Relaxed structures: R-3m LiRhO2(0001) on R3m MoS2(0001)

2 cells of LiRhO2(0001) on 2 of MoS2(0001), with [1-210] along [1-210]; the film is strained by +4.7% and +4.7% in the plane and −4.3% along its normal. The learned potential PET-MAD placed the film on the substrate, for up to three pairs of terminations. DFT then relaxed up to 6 Å on each side of the interface, with the rest of the substrate held and the rest of the film rigid, and the same atoms of each slab alone.

The interface (8 Li, 8 Mo, 16 O, 8 Rh and 16 S atoms), relaxed in r2SCAN+rVV10:
56
Lattice="3.1776 0 0 0 5.5037 0 0 0 53.76" pbc="T T F"
S 1.587 0.926 6.606
S 3.175 3.678 6.606
Mo 3.175 0.008 8.161
Mo 1.586 2.76 8.161
S 1.587 0.927 9.714
S 3.176 3.679 9.714
S 0 0 12.749
S 1.589 2.752 12.749
Mo 0 1.835 14.304
Mo 1.589 4.586 14.304
S 0 0 15.859
S 1.589 2.752 15.859
S 0 1.835 18.952
S 1.589 4.586 18.952
Mo 1.589 0.917 20.506
Mo 0 3.669 20.506
S 0 1.835 22.061
S 1.589 4.586 22.061
S 1.595 0.896 25.095
S 0.007 3.646 25.091
Mo 1.596 2.737 26.649
Mo 0.007 5.474 26.644
S 1.596 0.903 28.196
S 0.007 3.637 28.209
Li 0.012 5.475 30.203
O 0.013 1.719 31.122
O 1.601 4.573 31.066
Rh 0.012 3.589 32.038
Rh 1.601 0.857 32.102
O 1.601 2.714 33.056
O 0.013 5.402 33.08
Li 0.013 1.791 34.313
Li 1.589 4.531 34.278
O 1.607 0.84 35.544
O 0.018 3.592 35.544
Rh 1.606 2.675 36.547
Rh 0.017 5.427 36.547
O 0.018 1.758 37.553
O 1.606 4.51 37.553
Li 1.606 0.84 38.775
Li 0.017 3.592 38.775
O 1.607 2.674 39.999
O 0.018 5.426 39.999
Rh 0.017 1.758 41.002
Rh 1.606 4.51 41.002
O 1.606 0.841 42.008
O 0.018 3.592 42.008
Li 1.611 2.671 43.193
Li 0.022 5.43 43.224
O 0.015 1.715 44.449
O 1.605 4.552 44.423
Rh 0.015 3.58 45.388
Rh 1.604 0.855 45.478
O 1.604 2.731 46.399
O 0.016 5.355 46.489
Li 1.606 4.465 47.217

The strained slab of R-3m LiRhO2(0001) alone (8 Li, 16 O and 8 Rh atoms), relaxed in r2SCAN+rVV10:
32
Lattice="3.1776 0 0 0 5.5037 0 0 0 30.24" pbc="T T F"
Li 0.028 5.452 6.627
O 1.616 4.566 7.377
O 0.028 1.698 7.452
Rh 0.027 3.568 8.38
Rh 1.616 0.843 8.451
O 1.616 2.701 9.399
O 0.028 5.381 9.423
Li 1.614 4.498 10.632
Li 0.026 1.746 10.674
O 1.618 0.824 11.888
O 0.029 3.576 11.888
Rh 1.617 2.66 12.891
Rh 0.029 5.412 12.891
O 0.029 1.742 13.896
O 1.617 4.494 13.896
Li 1.617 0.825 15.118
Li 0.028 3.576 15.118
O 1.618 2.659 16.343
O 0.029 5.411 16.343
Rh 0.029 1.742 17.345
Rh 1.617 4.494 17.345
O 1.617 0.825 18.351
O 0.029 3.577 18.351
Li 1.622 2.656 19.537
Li 0.033 5.415 19.567
O 0.026 1.699 20.793
O 1.616 4.537 20.767
Rh 0.026 3.564 21.732
Rh 1.615 0.839 21.822
O 1.615 2.716 22.742
O 0.027 5.34 22.833
Li 1.617 4.45 23.56
